Relaxed structures: amorphous Si61Al39 oxynitride with 17% N

A learned potential made each cell by melting and quenching, and DFT then relaxed it at 0 K.

A cell of the glass, with its volume free (Al15N11O52Si23), relaxed in r2SCAN+rVV10:
101
Lattice="11.1185 0 0 0 11.1185 0 0 0 11.1185" pbc="T T T"
O 5.274 2.231 0.125
Si 8.188 10.219 0.065
O 9.843 4.423 0.337
O 10.173 7.715 0.286
O 7.334 3.737 0.748
O 1.194 4.264 0.832
O 3.189 9.081 1.041
O 0.675 10.331 1.083
O 7.649 6.434 1.182
O 4.85 5.458 1.284
O 10.701 2.128 1.395
Si 10.902 3.746 1.386
Al 10.736 8.835 1.412
N 9.193 10.406 1.384
Al 6.174 2.74 1.567
Al 10.745 0.514 1.876
Si 2.016 9.695 1.891
O 1.164 8.385 2.409
O 6.52 1.312 2.541
Si 7.532 6.874 2.706
O 7.493 8.521 2.664
O 10.496 4.311 2.847
Si 5.109 5.301 2.85
Si 8.607 9.644 2.901
O 2.617 10.745 2.864
O 5.776 3.755 3.013
O 10 8.812 3.144
O 6.144 6.436 3.368
O 0.051 0.197 3.521
O 8.774 6.285 3.54
Si 6.594 0.503 3.905
O 3.74 2.163 3.937
Si 10.107 5.436 3.924
Al 3.473 0.538 3.981
O 4.02 5.088 4.024
Al 0.328 8.118 3.961
N 8.074 10.767 3.98
O 5.133 10.802 4.114
O 0.184 6.466 4.194
Al 4.606 3.494 4.475
Si 0.47 10.916 5.02
O 2.112 0.42 5.336
O 9.814 4.712 5.33
N 0.863 9.226 5.277
O 6.87 1.127 5.489
Al 8.57 0.221 5.62
O 3.581 8.882 5.642
Al 4.995 9.859 5.672
O 6.45 8.967 5.811
N 10.379 0.318 6.063
O 5.251 3.075 6.129
Si 2.135 8.668 6.284
O 1.087 4.725 6.646
N 4.526 0.327 6.66
Si 10.585 4.783 6.739
Si 2.861 0.442 6.835
Si 5.645 1.639 6.947
O 8.416 10.099 7.009
N 1.743 7.316 7.2
Si 7.287 8.896 7.16
O 3.632 5.155 7.288
O 9.957 3.442 7.409
O 2.227 10.084 7.469
O 6.614 4.9 7.617
Si 2.133 5.628 7.565
O 10.214 6.133 7.603
Al 10.021 10.604 7.638
O 2.205 1.618 7.67
Al 5.043 4.245 7.692
O 7.948 7.538 7.67
O 6.976 1.258 7.908
Al 0.058 7.52 7.914
O 6.265 9.354 8.344
O 4.948 2.474 8.395
Al 7.342 6.117 8.486
N 10.949 9.272 8.466
O 9.503 0.976 8.601
Si 10.046 2.663 8.796
Si 1.328 9.893 8.942
O 1.645 5.419 9.113
Si 7.941 1.426 9.17
Si 1.723 1.802 9.244
N 0.384 2.771 9.514
O 1.334 0.237 9.596
N 8.544 2.929 9.622
O 4.885 4.452 9.732
O 6.066 6.923 9.654
Si 6.198 8.577 9.757
O 2.194 8.894 9.802
O 8.311 5.663 9.943
Si 4.488 2.859 9.999
N 2.835 2.711 10.089
Al 1.543 4.099 10.261
O 7.653 0.372 10.385
O 4.858 9.181 10.384
O 3.541 6.892 10.596
N 7.67 8.768 10.627
Al 4.905 5.878 10.736
Si 3.443 8.449 10.717
Si 8.408 4.17 10.797
Al 8.603 7.121 11.062

A cell of the glass, with its volume free (Al14N10O52Si23), relaxed in r2SCAN+rVV10:
99
Lattice="10.6908 0 0 0 10.6908 0 0 0 10.6908" pbc="T T T"
O 0.555 9.052 0.007
Si 4.901 3.379 0.41
N 9.097 4.969 0.5
O 0.99 6.177 0.54
O 5.018 8.882 0.531
O 8.901 10.341 0.46
O 7.873 2.19 0.583
N 6.253 4.343 0.687
Si 5.649 5.977 0.722
Si 0.093 4.756 0.823
Si 7.891 3.773 1.116
Al 8.566 6.627 1.095
O 6.902 6.885 1.166
Si 10.025 9.417 1.166
Si 3.44 1.145 1.53
O 4.493 2.361 1.602
O 4.362 5.944 1.706
N 9.672 7.869 1.732
O 1.953 1.589 1.795
Si 5.235 9.417 2.017
O 6.671 10.137 2.145
O 0.19 10.24 2.225
O 4.036 10.552 2.248
O 0.433 4.302 2.303
O 8.292 3.819 2.681
O 2.02 7.724 2.847
Al 0.796 0.988 2.934
Al 3.615 6.905 2.913
Al 0.206 7.363 3.031
N 4.873 8.208 3.106
Al 9.875 4.014 3.495
O 10.275 2.04 3.595
Al 7.27 10.553 3.695
O 10.24 5.911 3.974
O 2.065 0.196 4.084
O 2.983 2.836 4.174
Al 2.004 9.031 4.24
O 8.906 10.4 4.33
O 7.197 1.483 4.38
O 3.288 5.86 4.535
N 0.299 8.385 4.605
Si 5.139 8.565 4.717
Al 8.946 1.661 4.756
O 6.089 9.87 4.801
Si 2.986 1.339 4.99
Si 3.438 4.185 4.989
O 9.404 3.558 5.197
O 4.495 1.042 5.278
O 5.008 4.207 5.311
O 6.073 7.365 5.338
N 3.476 8.467 5.326
Al 10.471 6.835 5.468
Al 9.705 9.364 5.461
Al 6.159 1.014 5.843
Si 3.137 6.955 5.979
O 8.76 7.724 5.951
N 7.476 5.186 6.1
O 2.453 4.197 6.249
Si 7.315 6.909 6.26
N 2.041 1.433 6.354
O 1.556 6.758 6.392
O 8.959 1.313 6.454
Si 6.135 4.077 6.479
Si 8.94 4.449 6.465
O 6.489 2.556 6.692
O 10.137 5.566 6.747
O 0.007 10.106 6.689
O 6.685 10.541 7.133
Si 1 0.5 7.277
Al 1.8 2.979 7.29
O 4.048 6.587 7.263
Si 9.304 2.014 7.819
O 8.94 3.596 7.844
Al 0.842 5.953 7.786
O 6.733 7.046 7.782
O 0.284 2.012 7.872
O 5.555 4.65 7.903
O 4.486 0.57 8.164
Si 5.37 6.224 8.22
O 1.65 4.589 8.485
Si 5.854 10.34 8.451
O 1.68 10.638 8.607
O 5.073 8.931 8.705
O 2.684 2.511 8.89
O 0.403 7.121 8.932
O 8.886 1.219 9.119
Si 3.911 1.483 9.288
O 6.642 0.123 9.823
O 5.102 2.397 9.828
Si 2.177 3.822 9.828
N 5.053 6.527 9.856
Si 4.423 8.114 9.96
Al 2.07 9.9 10.05
N 2.736 8.197 10.051
Si 1.205 7.492 10.266
Si 8.013 0.802 10.405
O 3.282 0.574 10.571
O 0.805 3.589 10.597
O 3.481 4.17 10.676

A cell of the glass, with its volume free (Al15N11O52Si23), relaxed in r2SCAN+rVV10:
101
Lattice="10.9024 0 0 0 10.9024 0 0 0 10.9024" pbc="T T T"
O 7.724 8.96 0.147
O 8.166 6.297 0.161
Si 1.265 0.971 0.279
Si 3.267 2.888 0.275
Si 0.954 4.681 0.348
Al 8.702 4.655 0.304
Al 7.069 10.54 0.294
O 2.991 1.172 0.5
Al 4.432 10.901 0.519
Al 0.34 9.066 0.745
O 1.979 3.567 0.978
O 3.707 9.423 0.97
O 8.234 0.625 1.203
O 4.522 3.175 1.196
O 5.83 0.077 1.552
O 0.429 1.023 1.626
O 0.616 5.57 1.675
O 1.496 8.319 1.716
O 10.019 9.63 1.938
O 9.025 4.48 2.106
Al 9.741 0.579 2.175
O 9.502 7.115 2.242
Si 2.961 8.713 2.204
Al 6.948 1.055 2.539
N 6.733 2.824 2.487
Si 5.297 3.685 2.515
Si 10.168 5.67 2.506
O 5.705 5.238 2.579
O 3.669 7.358 2.814
Si 9.258 8.526 2.977
O 7.867 9.33 3.095
Si 8.109 3.36 3.269
N 9.027 1.897 3.375
O 2.863 9.753 3.516
O 4.356 3.361 3.835
O 6.506 0.342 4.082
O 10.459 5.381 4.066
Al 6.54 5.558 4.063
O 5.473 8.652 4.068
Si 6.711 9.682 4.228
O 10.4 0.055 4.339
N 7.69 6.911 4.349
Si 4.384 7.451 4.259
O 10.19 8.416 4.309
N 7.811 4.288 4.616
Si 9.777 1.513 4.835
O 2.149 4.4 4.936
O 5.003 6.126 5.002
Si 2.827 9.491 5.125
Si 3.454 3.49 5.16
Al 0.471 4.188 5.159
Al 8.953 5.642 5.157
Si 10.69 9.619 5.248
O 0.026 2.517 5.264
O 3.333 7.97 5.386
O 3.051 2.023 5.72
O 1.313 9.561 5.674
Si 7.37 7.617 5.821
N 7.343 9.332 5.776
O 3.744 10.463 6.041
O 8.808 1.079 6.138
O 10.166 4.803 6.303
O 4.328 4.071 6.467
O 8.82 6.945 6.509
O 9.816 9.687 6.595
Si 8.315 10.344 6.724
Si 3.299 0.897 6.867
Al 4.818 5.815 6.982
N 6.415 6.87 7.132
O 4.727 1.515 7.665
N 2.024 0.74 7.907
O 1.64 3.802 7.948
Si 9.995 4.672 7.928
O 3.233 5.956 7.887
Si 7.92 6.588 7.898
Al 8.936 1.525 8.039
Al 4.359 3.296 8.11
O 10.058 3.04 8.161
N 7.763 10.865 8.179
N 8.333 4.99 8.298
Al 0.838 2.176 8.386
O 7.298 2.391 8.364
N 0.183 5.99 8.391
O 0.632 8.701 8.442
O 10.437 0.708 8.467
Al 6.229 0.852 8.489
O 5.688 4.444 8.465
Si 1.86 5.337 8.52
Al 0.823 10.427 8.594
N 8.791 7.682 8.847
Si 10.533 7.547 8.883
Si 7.156 3.927 8.956
O 3.654 3.078 9.657
O 5.674 0.178 10.047
O 0.984 2.105 10.13
O 1.928 5.412 10.167
O 7.438 3.721 10.517
Si 8.576 7.73 10.534
O 0.983 10.358 10.534
O 10.324 7.927 10.623
O 10.365 4.36 10.681

A cell of the glass, with its volume free (Al15N11O52Si23), relaxed in r2SCAN+rVV10:
101
Lattice="10.6354 0 0 0 10.6354 0 0 0 10.6354" pbc="T T T"
O 7.142 2.895 0.12
Al 10.289 5.335 0.068
N 8.104 8.306 0.119
Si 7.878 1.333 0.151
O 0.873 1.013 0.401
O 8.553 5.483 0.352
O 4.559 2.193 0.597
O 0.943 6.336 0.693
O 5.185 8.394 0.747
N 0.399 3.746 0.912
O 6.391 6.072 1.023
Si 2.185 7.364 1
O 7.214 0.173 1.092
O 9.115 1.815 1.213
Al 7.322 4.435 1.301
O 9.659 9.814 1.344
Si 8.024 9.402 1.438
Al 2.106 4.731 1.524
O 3.284 6.282 1.681
Al 0.154 0.478 1.869
Si 4.715 2.781 2.038
Si 9.846 3.014 2.046
O 5.682 4.13 2.16
Al 4.916 5.866 2.396
O 1.69 8.128 2.384
Al 5.587 8.686 2.382
O 3.29 3.431 2.585
N 8.639 4.061 2.624
O 7.277 8.881 2.719
O 4.308 9.859 2.898
O 1.493 0.015 2.969
O 0.081 1.992 3.027
O 5.312 1.712 3.124
O 1.278 5.36 3.211
O 5.254 7.324 3.381
Al 2.622 9.377 3.369
Al 1.351 7.105 3.944
Si 4.786 0.42 3.976
O 4.15 5.388 4.093
Al 1.478 1.331 4.239
Si 8.604 4.502 4.259
Al 3.622 3.77 4.417
O 10.412 7.577 4.494
O 2.815 8.002 4.541
Si 0.978 4.526 4.614
O 8.241 6.06 4.596
O 1.87 3.186 4.65
N 3.355 0.816 4.764
O 5.94 10.281 4.842
O 10.097 4.228 4.882
Al 4.363 7.008 4.961
O 7.738 3.444 5.136
Si 9.021 7.358 5.279
O 8.048 8.668 5.314
O 0.689 0.438 5.511
O 1.565 5.678 5.603
N 4.361 3.113 5.911
Si 6.622 9.187 5.876
O 5.653 7.865 6.107
Si 3.704 1.592 6.282
O 3.809 6.436 6.601
Si 7.994 3.109 6.702
O 5.96 5.183 6.812
Si 1.353 0.402 6.974
O 2.284 1.741 7.03
O 8.977 1.882 7.034
N 9.295 6.989 6.95
Si 2.343 5.998 7.065
O 4.708 0.747 7.203
Si 5.313 3.753 7.163
O 6.597 2.739 7.372
O 8.635 4.392 7.445
O 6.772 9.861 7.357
O 2.235 9.803 7.497
Al 5.524 6.658 7.662
N 1.495 7.207 7.79
O 2.291 4.66 7.946
Si 8.491 5.868 8.011
O 0.212 0.469 8.104
Si 10.528 7.245 8.08
Si 5.636 10.626 8.266
Si 9.616 1.419 8.448
N 4.624 3.603 8.725
N 7.171 6.461 8.839
Al 1.849 8.718 8.765
O 9.956 5.966 9.028
O 4.588 7.061 9.073
O 10.57 8.607 9.074
O 4.703 9.603 9.074
Si 3.032 3.901 9.198
O 10.183 2.723 9.279
O 6.223 1.015 9.368
O 2.141 2.572 9.493
N 8.749 0.514 9.563
Al 5.545 2.535 9.851
Si 4.353 8.337 10.016
Al 9.352 9.475 10.006
Si 0.792 2.447 10.334
N 2.66 8.386 10.391
Si 7.439 6.756 10.509
O 2.907 4.64 10.603

A cell of the glass, with its volume free (Al15N11O52Si23), relaxed in r2SCAN+rVV10:
101
Lattice="10.7358 0 0 0 10.7358 0 0 0 10.7358" pbc="T T T"
O 9.614 8.981 0.219
Si 8.353 10.083 0.182
Si 0.625 8.691 0.336
N 4.811 4.39 0.417
O 10.089 3.232 0.664
O 7.183 3.182 0.764
O 5.147 1.59 0.889
Al 4.028 0.34 0.998
O 8.841 0.668 0.98
O 7.168 9.379 0.993
Al 8.634 2.486 1.191
Si 5.646 3.073 1.183
O 4.281 7.301 1.338
Al 4.802 5.691 1.643
Al 1.255 2.036 1.679
N 1.418 8.973 1.854
O 2.59 0.781 1.993
O 1.849 3.587 1.954
O 4.792 9.797 2.008
O 1.71 6.18 2.283
Si 6.479 9.645 2.426
O 0.262 0.768 2.519
Si 4.495 8.232 2.622
O 6.271 5.613 2.654
Si 1.544 10.47 2.762
Al 9.196 0.391 2.892
O 8.854 2.222 2.889
O 5.595 3.063 2.901
Si 2.216 4.769 2.975
O 3.849 5.004 2.998
Si 1.691 7.63 3.036
O 9.32 9.399 3.034
O 7.061 0.279 3.051
N 6.123 8.222 3.244
O 8.428 7.015 3.726
Si 6.815 6.679 3.807
N 3.272 7.908 3.804
Al 5.93 1.525 3.874
O 0.34 7.592 3.92
Al 5.364 4.561 4.081
Si 9.541 8.17 4.061
O 1.894 10.276 4.283
O 4.647 0.564 4.384
Si 8.641 2.328 4.509
N 1.699 4.47 4.535
O 9.346 0.819 4.728
O 9.325 3.797 4.795
O 5.35 6.446 4.764
O 7.11 2.28 4.9
O 7.207 5.166 4.869
Al 3.143 0.446 5.218
O 2.528 2.04 5.33
Si 4.197 7.488 5.277
O 4.417 3.89 5.377
Si 2.852 3.586 5.496
Al 0.255 4.147 5.609
N 9.353 8.592 5.684
Si 8.368 4.792 5.947
O 5.006 8.748 5.92
Al 9.303 10.355 6.061
O 9.903 5.583 6.191
O 10.728 2.54 6.323
O 3.409 6.723 6.463
Al 9.282 7.205 6.831
O 3.231 10.401 6.803
O 8.013 0.267 6.937
O 8.124 3.524 6.926
O 2.108 4.083 6.933
O 10.717 10.652 7.248
O 7.867 6.117 7.276
Si 4.529 9.584 7.268
Si 0.224 1.59 7.571
O 1.647 7.838 7.894
O 5.666 10.508 7.939
Si 3.145 7.221 8.021
Al 0.505 9.091 8.108
Si 7.116 0.364 8.232
N 1.756 1.709 8.26
O 9.791 8.039 8.301
O 4.194 8.414 8.349
Si 8.315 2.948 8.427
Si 2.279 3.341 8.388
O 7.097 1.919 8.731
N 9.838 2.202 8.798
O 3.838 3.456 8.832
O 5.798 5.36 8.766
Si 7.373 5.66 8.833
O 8.222 4.334 9.27
N 3.227 6.044 9.274
O 7.901 10.263 9.411
N 1.161 4.112 9.491
Si 4.447 4.817 9.535
Al 2.032 0.536 9.633
O 0.957 9.753 9.767
O 7.891 6.787 9.856
Al 9.471 7.426 9.944
Si 0.126 2.878 10.025
Al 1.563 5.808 9.99
O 3.458 10.633 10.22
N 0.438 7.093 10.567
O 1.079 1.64 10.712
